Relaxed point defects in MgSiN2 (Pna21)

Each is one defect in a periodic cell, named by the atoms that it adds and removes. Nearby atoms may have rearranged, and its site needn't be the most stable one. Unless it was free, the lattice is the bulk crystal's, which may come from another functional.

One interstitial Ni atom (Mg16N32NiSi16), relaxed in r2SCAN with the lattice free:
65
Lattice="-5.2895 -6.479 -4.9899 -5.2836 6.5332 -5.0659 5.2832 -6.4743 -4.9894" pbc="T T T"
N -4.768 -5.476 -12.823
Mg -3.093 -8.941 -12.451
Si -5.66 -4.006 -12.478
Si -3.094 -5.71 -12.334
N -5.542 -3.808 -10.749
N -2.981 -5.915 -10.622
N -0.611 -7.471 -10.375
N -8.485 -2.186 -10.432
N -3.209 -2.192 -10.358
N -5.845 -0.981 -10.441
N -0.556 -0.954 -10.445
N -3.209 -8.731 -10.338
Mg -2.173 -4.037 -10.155
Mg -4.913 -5.667 -10.014
Si -4.927 -2.394 -9.985
Si -7.528 -0.801 -9.973
Si -2.253 -0.743 -10.005
Si -2.289 -7.312 -9.901
N -5.098 -2.612 -8.256
N 0.283 -2.584 -8.251
N -2.347 -0.523 -8.277
N 0.285 -9.13 -8.221
N -2.373 -7.109 -8.177
N -7.701 -0.654 -8.184
N 0.594 -5.482 -7.959
N -2.056 2.297 -7.954
N -4.704 -5.466 -7.906
N -2.058 -4.202 -7.858
N -4.681 1.028 -7.876
Mg -3.157 -2.317 -7.801
Mg 2.216 -8.963 -7.5
Mg -3.093 -8.933 -7.481
Mg -0.425 -7.287 -7.502
Si -3.015 -5.679 -7.472
Si 2.27 -5.684 -7.457
Si -5.66 -4.053 -7.454
Si -0.286 -4.045 -7.532
Mg -5.753 -0.776 -7.497
Mg -0.458 -0.797 -7.509
Si -2.974 0.876 -7.475
N -7.347 2.239 -7.542
Si -5.621 2.449 -7.425
N -0.137 -3.836 -5.813
Mg -2.169 -3.661 -5.76
N -2.88 -5.912 -5.742
N 2.357 -5.883 -5.721
N -5.533 -3.855 -5.724
N -2.817 0.692 -5.74
N -5.45 2.651 -5.698
N -3.311 -2.054 -5.577
N -0.59 -1.049 -5.393
Mg -4.788 0.79 -5.069
Mg 3.095 -4.062 -5.004
Si -4.922 -2.41 -4.977
Si -2.279 -0.771 -4.986
Mg -2.187 2.507 -5.012
Si -4.88 4.107 -4.984
Mg -4.789 -5.65 -4.928
Mg 0.382 -5.663 -4.949
Si 0.387 -2.448 -4.933
Ni -2.23 -5.097 -4.154
N 0.243 -2.669 -3.198
N -2.394 -0.642 -3.24
N -2.063 2.209 -2.901
Mg -0.445 -0.809 -2.508
